Relaxed structures: amorphous C69H13Si11O7 at 2.649 g/cm³

A learned potential made each cell by melting and quenching, and DFT then relaxed it at 0 K.

A cell of the glass, at a fixed density (C76H14O8Si12), relaxed in r2SCAN+rVV10:
110
Lattice="9.5557 0 0 0 9.5557 0 0 0 9.5557" pbc="T T T"
C 8.206 8.957 0.166
C 9.147 4.996 0.441
C 6.696 2.322 0.505
C 2.063 5.012 0.461
C 5.145 7.27 0.468
C 6.96 3.704 0.563
C 2.976 6.215 0.575
C 5.875 0.12 0.696
H 8.721 5.932 0.837
Si 2.026 1.991 0.931
C 4.416 6.177 1.117
C 0.962 7.73 1.052
H 4.197 3.077 1.171
C 5.789 8.259 1.18
C 2.213 3.839 1.346
C 8.161 8.315 1.423
C 2.039 6.984 1.467
O 3.312 1.233 1.62
C 6.191 1.446 1.647
C 6.339 4.552 1.627
H 6.824 5.527 1.573
O 0.855 1.109 1.677
C 4.822 4.889 1.688
C 3.804 3.797 1.91
C 9.383 7.825 1.892
C 6.945 7.905 2.023
Si 0.26 4.09 2.069
O 8.632 2.997 2.442
Si 4.582 1.542 2.63
H 6.616 4.154 2.603
C 4.599 6.061 2.625
C 2.142 6.697 2.835
Si 7.639 1.836 3.063
H 0.342 4.968 3.222
C 6.987 7.144 3.2
C 9.401 7.366 3.2
Si 0.707 1.061 3.273
C 3.371 6.316 3.341
C 4.11 3.271 3.37
H 3.886 8.968 3.445
O 8.712 0.685 3.521
H 5.649 9.144 3.527
C 5.738 6.369 3.616
C 4.697 0.083 3.735
O 1.315 2.542 3.684
C 1.1 6.992 3.738
C 8.204 7.213 3.901
O 1.616 0.143 4.246
C 5.144 3.882 4.345
O 7.148 2.326 4.54
C 5.89 5.025 4.486
Si 2.652 2.986 4.568
C 3.643 6.787 4.612
C 5.01 6.987 4.71
H 8.704 4.9 4.785
C 1.33 7.046 5.103
C 8.332 7.007 5.352
Si 4.68 0.577 5.515
C 2.653 7.205 5.496
Si 5.831 2.56 5.569
C 8.261 5.499 5.592
H 1.548 4.955 5.747
C 6.76 5.217 5.747
Si 1.711 0.766 5.795
C 3.256 1.729 5.81
C 5.593 7.521 5.856
C 1.793 3.92 5.957
C 0.185 7.366 6.009
C 7.152 7.577 6.184
H 3.883 5.337 6.308
C 0.533 3.192 6.434
H 6.688 4.319 6.365
C 0.368 1.795 6.465
C 6.304 6.382 6.64
C 3.06 7.987 6.642
C 4.61 8.507 6.551
C 0.527 8.651 6.619
C 9.068 5.326 6.861
C 3.656 2.611 7.026
C 1.907 8.909 6.982
C 7.525 8.67 7.094
C 2.737 3.824 7.184
C 9.265 3.956 7.249
C 0.206 6.412 7.217
C 8.95 1.208 7.263
C 5.174 3.114 7.304
C 3.623 5.036 7.328
C 8.938 9.241 7.392
C 5.173 8.588 7.934
C 4.946 4.624 7.95
C 5.802 5.993 7.991
C 6.59 9.009 7.976
C 8.19 2.013 8.143
C 4.483 2.063 8.11
H 2.132 3.672 8.072
C 8.474 3.379 8.238
Si 3.067 6.59 8.214
C 1.081 6.583 8.401
C 4.907 7.243 8.579
H 6.665 5.862 8.656
Si 2.19 9.472 8.728
C 9.209 8.789 8.844
Si 4.473 0.463 8.94
O 1.679 1.475 8.987
H 4.807 4.357 8.995
C 7.311 1.546 9.104
C 7.008 0.124 9.246
C 0.88 8.058 9.191
C 0.907 5.395 9.338
C 8.067 4.137 9.372

A cell of the glass, at a fixed density (C74H14O7Si12), relaxed in r2SCAN+rVV10:
107
Lattice="9.4633 0 0 0 9.4633 0 0 0 9.4633" pbc="T T T"
O 7.892 3.19 0.071
C 4.77 4.767 0.095
O 1.013 3.622 0.191
C 2.051 9.424 0.274
Si 5.959 0.398 0.484
C 5.009 3.463 0.539
C 9.411 8.257 0.558
C 3.008 0.864 0.674
C 7.949 6.395 0.701
Si 3.55 6.968 0.748
C 5.129 6.04 0.788
Si 0.899 5.125 0.877
O 2.338 5.829 0.992
C 1.049 9.02 1.147
H 7.582 4.418 1.498
C 8.497 7.599 1.524
H 3.608 8.032 1.738
H 6.749 3.082 1.791
C 5.66 3.126 1.862
C 7.796 5.409 1.86
C 2.839 1.529 1.955
Si 6.995 8.572 2.124
H 5.897 7.551 2.183
C 0.822 0.368 2.311
C 1.44 1.64 2.399
C 9.278 5.44 2.422
H 7.997 1.193 2.527
H 2.554 3.987 2.512
Si 5.975 5.85 2.518
C 5.237 1.907 2.566
C 9.373 6.939 2.7
C 3.805 1.949 2.818
C 5.326 4.209 2.824
C 1.132 7.701 3.105
C 1.096 2.675 3.166
C 6.05 1.366 3.5
C 7.602 1.422 3.537
C 2.196 3.594 3.48
C 0.691 9.102 3.451
C 9.339 3.246 3.597
H 8.773 7.012 3.617
C 0.107 4.732 3.75
C 2.407 7.211 3.653
C 4.393 4.122 3.753
C 8.135 2.732 3.94
C 2.651 5.899 3.949
H 3.292 9.194 3.884
C 3.519 2.918 3.951
C 3.499 8.137 3.987
C 7.13 8.632 3.95
H 7.548 7.651 4.135
C 1.643 4.815 4.206
C 5.24 6.365 4.393
C 4.745 7.757 4.369
C 8.015 0.281 4.492
C 5.42 0.663 4.59
C 3.996 5.342 4.55
C 5.835 8.737 4.744
C 0.009 9.431 4.669
H 6.336 3.534 4.878
C 7.421 3.464 4.981
Si 8.15 5.19 4.952
C 6.534 6.154 5.336
H 2.239 0.934 5.394
C 3.9 2.437 5.395
H 7.643 0.573 5.48
C 4.629 1.179 5.568
C 1.846 4.758 5.75
C 0.56 9.251 5.943
C 3.424 4.791 5.99
H 1.447 3.82 6.144
C 7.159 7.328 6.118
C 6.302 8.441 6.137
C 1.863 0.307 6.192
C 9.174 6.084 6.161
C 1.101 5.908 6.332
C 3.811 3.362 6.395
C 8.507 7.288 6.495
Si 7.68 3.194 6.716
C 4.823 0.591 6.89
C 9.313 8.482 7.046
Si 5.948 5.744 7.097
C 1.794 6.833 7.059
C 3.976 5.625 7.169
C 5.93 9.143 7.215
O 9.218 3.296 7.295
C 2.532 0.258 7.392
O 6.694 4.292 7.438
O 7.107 1.868 7.478
C 3.113 6.765 7.526
C 3.828 0.69 7.813
C 4.07 3.346 7.838
C 1.04 7.836 7.876
C 4.136 4.656 8.291
H 8.915 5.46 8.319
C 2.153 8.728 8.426
C 6.551 8.775 8.545
Si 8.452 9.286 8.533
C 3.295 7.68 8.561
O 9.313 1.2 8.846
C 4.574 2.521 8.937
Si 9.326 2.809 8.854
Si 6.566 2.358 8.987
C 0.313 7.285 9.032
Si 6.395 6.883 9.079
C 4.145 1.072 9.23
C 9.109 6.061 9.208

A cell of the glass, at a fixed density (C75H14O8Si12), relaxed in r2SCAN+rVV10:
109
Lattice="9.5282 0 0 0 9.5282 0 0 0 9.5282" pbc="T T T"
C 1.882 9.046 0.075
C 5.339 6.209 0.219
C 4.013 5.534 0.25
C 5.103 0.975 0.393
C 2.853 0.522 0.571
C 6.516 0.793 0.646
C 1.894 4.745 0.894
H 0.902 5.178 0.942
C 1.675 7.85 0.924
C 4.186 0.137 0.975
C 9.146 0.382 0.975
C 8.767 2.846 0.962
C 7.784 5.05 1.089
Si 9.512 7.131 1.076
C 6.909 8.942 1.121
H 6.814 1.574 1.375
C 3.034 5.629 1.376
C 8.398 8.677 1.385
H 2.26 0.781 1.581
C 5.877 6.627 1.633
C 5.868 8.124 1.572
C 8.886 1.588 1.652
Si 1.998 3.069 1.69
C 8.484 3.987 1.697
C 4.562 8.57 1.747
C 2.547 7.027 1.781
C 7.192 5.987 1.922
Si 4.216 3.323 2.33
C 3.73 7.633 2.544
C 3.826 5.202 2.684
C 4.765 6.4 2.777
C 7.989 8.703 2.823
C 8.286 1.578 2.948
Si 1.122 6.526 3.006
C 8.415 3.946 3.105
C 7.816 6.204 3.16
Si 1.847 1.446 3.259
H 1.046 8.86 3.344
C 7.817 0.375 3.493
H 5.555 1.741 3.656
C 8.111 2.74 3.695
C 7.683 7.537 3.719
C 4.559 2.172 3.789
C 3.538 1.075 3.856
C 8.312 5.117 3.857
C 1.527 8.079 3.933
C 3.066 8.132 3.947
C 3.102 5.046 4.008
C 5.415 6.54 4.101
C 1.718 5.222 4.223
C 6.304 7.682 4.249
C 3.723 9.377 4.429
O 0.873 1.184 4.54
C 7.005 0.393 4.619
H 8.373 7.656 4.573
H 4.611 2.775 4.697
H 3.337 7.35 4.66
C 6.061 8.902 4.782
C 7.462 2.789 4.96
H 1.141 8.063 4.952
C 3.968 4.913 5.185
C 5.151 5.732 5.155
C 8.328 4.951 5.308
C 1.235 5.003 5.532
C 4.769 9.211 5.47
C 7.05 1.504 5.554
C 7.456 3.891 5.765
Si 0.733 0.584 6.023
C 9.446 5.114 6.098
H 7.889 1.322 6.25
O 9.003 9.091 6.24
C 4.809 0.901 6.325
H 6.807 6.395 6.27
C 5.89 1.658 6.435
C 3.509 4.426 6.409
C 5.761 6.124 6.461
C 2.087 4.496 6.588
O 2.051 9.427 6.687
Si 5.055 7.861 6.798
H 3.937 1.071 6.937
O 0.483 1.916 6.889
C 6.97 3.857 7.174
C 5.817 4.994 7.492
O 6.274 8.654 7.513
Si 7.877 8.92 7.476
C 6.24 2.546 7.576
C 9.464 4.826 7.587
O 1.31 7.15 7.623
C 4.427 4.237 7.657
C 1.387 4.411 7.784
O 3.814 7.836 7.837
O 8.245 7.398 7.895
Si 2.309 8.366 7.907
C 4.968 2.891 8.21
C 8.174 4.092 8.25
Si 9.523 6.532 8.359
Si 0.578 1.951 8.512
Si 7.409 1.398 8.64
H 0.026 9.105 8.622
C 3.609 4.725 8.806
C 6.233 5.415 8.861
C 8.596 2.806 9.017
C 2.224 4.182 9.013
C 4.442 1.995 9.111
H 5.163 7.158 9.235
C 0.525 0.255 9.325
C 3.077 1.756 9.332
C 2.045 2.687 9.277
C 7.405 4.918 9.252

A cell of the glass, at a fixed density (C75H14O8Si12), relaxed in r2SCAN+rVV10:
109
Lattice="9.5282 0 0 0 9.5282 0 0 0 9.5282" pbc="T T T"
H 8.628 2.463 0.111
Si 2.966 3.452 0.072
C 4.707 8.377 0.134
C 6.065 2.407 0.247
Si 7.316 4.963 0.333
C 7.261 8.644 0.33
C 1.932 5.806 0.382
C 9.364 7.224 0.367
C 5.608 1.095 0.723
C 3.174 1.614 0.686
Si 1.621 0.571 0.823
C 6.079 6.319 0.9
C 6.737 3.318 0.961
C 9.105 5.036 0.961
C 0.588 6.169 1.026
O 2.229 8.604 1.046
H 0.529 3.007 1.133
C 8.332 7.89 1.128
C 2.877 5.014 1.22
C 6.778 0.288 1.259
H 7.646 0.943 1.367
C 4.35 1.372 1.736
H 4.536 3.487 1.738
C 0.116 3.839 1.72
Si 3.749 8.288 1.728
Si 4.427 6.059 1.759
O 0.512 0.651 2.028
C 7.228 3.07 2.309
Si 7.02 7.045 2.317
C 4.256 2.709 2.446
C 8.547 3.338 2.547
C 2.367 4.794 2.599
Si 9.263 8.807 2.566
C 4.377 0.192 2.726
H 3.201 2.813 2.691
C 1.183 4.128 2.739
Si 0.748 6.742 2.975
Si 6.365 9.109 3.041
C 6.485 2.599 3.437
O 7.37 5.983 3.517
C 4.478 5.548 3.6
O 8.066 9.183 3.572
C 5.044 2.904 3.685
C 3.093 5.06 3.769
C 8.987 3.372 3.898
C 0.835 3.731 4.009
H 2.462 7.316 4.016
H 1.681 1.723 4.061
C 5.178 4.353 4.22
C 4.298 0.461 4.279
Si 8.69 5.365 4.253
C 4.605 6.87 4.289
C 7.177 2.017 4.484
C 4.384 1.979 4.732
C 8.51 2.294 4.656
C 3.323 7.619 4.724
C 1.208 1.128 4.821
C 3.193 9.124 4.831
C 5.729 9.45 4.815
H 3.401 2.393 4.961
C 2.65 4.801 5.097
C 9.415 1.347 5.174
C 1.519 4.009 5.191
C 5.58 7.007 5.276
C 1.891 9.503 5.262
C 6.472 1.157 5.444
C 5.634 4.544 5.493
C 5.733 8.312 5.783
O 8.446 5.119 5.86
C 5.299 1.983 5.956
C 5.859 5.868 6.041
C 8.772 0.546 6.131
C 2.99 7.055 6.128
H 1.094 3.759 6.152
C 1.174 8.676 6.21
C 3.047 5.55 6.294
C 5.851 3.38 6.44
C 7.454 0.782 6.485
C 1.745 7.54 6.735
Si 7.766 3.931 6.803
H 3.795 7.457 6.753
C 9.467 9.08 6.765
C 4.717 1.186 7.024
H 2.728 2.038 7.234
C 5.68 8.395 7.157
O 9 3.025 7.359
C 6.237 6.072 7.4
C 3.515 1.421 7.648
C 7.035 0.397 7.726
C 3.107 5.262 7.658
C 5.558 0.243 7.806
C 5.475 3.979 7.758
C 1.306 6.985 7.931
C 6.018 7.293 8.005
C 8.956 8.558 7.967
C 6.707 4.824 8.07
C 4.139 4.364 8.357
C 2.182 6.034 8.557
C 0.17 7.535 8.594
C 7.832 9.134 8.56
Si 0.194 2.454 8.701
H 5.798 2.69 8.728
O 1.553 3.352 8.756
O 0.852 0.956 8.958
C 3.641 0.998 8.961
H 3.976 7.896 8.992
H 4.511 5.082 9.096
C 4.903 0.253 9.168
C 6.034 7.596 9.491

A cell of the glass, at a fixed density (C74H14O7Si12), relaxed in r2SCAN+rVV10:
107
Lattice="9.4633 0 0 0 9.4633 0 0 0 9.4633" pbc="T T T"
C 5.704 4.839 0.338
O 2.66 6.258 0.321
Si 7.747 0.937 0.353
C 4.795 2.631 0.606
C 8.031 7.562 0.694
C 5.712 7.951 0.733
C 6.733 6.871 0.809
C 0.862 8.127 1.063
C 2.918 0.12 1.377
O 8.321 4.386 1.502
C 9.146 7.474 1.521
Si 5.706 1.31 1.61
C 5.602 5.022 1.709
C 2.155 1.455 1.803
C 4.122 3.11 1.797
C 1.981 8.459 1.846
C 5.086 8.184 1.889
C 8.896 1.129 1.959
C 6.432 6.17 2.137
H 8.936 0.055 2.208
C 0.807 1.756 2.214
H 1.723 6.14 2.217
C 4.282 9.445 2.161
C 2.932 2.565 2.25
C 4.698 4.255 2.449
Si 8 5.35 2.804
C 7.966 1.762 2.935
C 9.268 6.752 2.855
C 5.798 7.291 2.948
C 6.659 2.077 2.971
C 0.825 2.976 3.025
C 2.153 3.45 3.042
C 1.33 6.575 3.149
C 2 7.971 3.111
H 6.64 7.936 3.255
C 3.806 0.074 3.562
C 4.093 4.769 3.628
H 8.861 7.442 3.605
C 2.729 4.567 3.675
H 8.491 1.98 3.859
C 2.644 8.943 3.99
C 6.16 2.7 4.204
H 9.442 0.194 4.278
C 1.894 5.651 4.269
C 5.206 6.892 4.263
H 1.827 1.309 4.371
Si 9.438 3.57 4.544
C 4.623 0.744 4.596
C 7.816 4.591 4.574
C 4.688 5.654 4.649
H 7.453 0.873 4.81
C 4.961 2.174 4.752
H 2.581 6.305 4.804
H 7.671 7.44 4.841
C 5.675 9.267 4.944
C 1.907 0.399 4.988
C 6.813 3.621 4.993
C 5.11 7.938 5.165
C 7.009 9.437 5.189
C 0.437 0.15 5.283
C 0.963 5.001 5.253
C 8.116 5.655 5.631
C 7.82 8.245 5.593
C 4.173 2.734 5.742
C 9.43 5.952 5.813
C 9.321 8.346 5.788
Si 3.369 0.961 6
H 1.607 4.616 6.044
Si 9.176 1.745 6.079
C 4.608 5.349 6.097
C 0.494 7.216 6.261
H 2.503 6.563 6.39
C 4.535 7.771 6.392
C 4.531 3.929 6.567
C 7.293 6.245 6.746
C 7.224 7.618 6.82
O 0.979 2.309 6.908
Si 6.726 3.183 6.853
C 4.675 6.496 6.97
C 1.795 7.141 6.976
C 3.816 8.853 7.137
Si 7.266 1.032 7.435
C 2.465 8.359 7.443
H 9.316 9.386 7.592
C 4.966 3.367 7.822
O 2.171 4.454 7.917
C 7.123 5.465 7.913
C 7.691 4.185 8.025
C 6.871 8.523 8.001
Si 1.569 3.002 8.212
C 5.035 6.76 8.424
Si 4.319 1.755 8.545
O 2.721 1.947 8.479
C 9.233 8.891 8.537
C 4.396 9.286 8.512
Si 1.73 5.909 8.582
C 2.13 8.881 8.666
C 5.497 8.261 8.757
O 0.177 5.631 9.029
C 6.246 5.97 9.035
C 7.982 8.497 9.05
H 4.153 6.554 9.082
C 5.248 3.716 9.199
C 0.877 8.666 9.247
O 0.443 3.045 9.359
Si 8.833 4.272 9.431
C 3.198 9.248 9.415
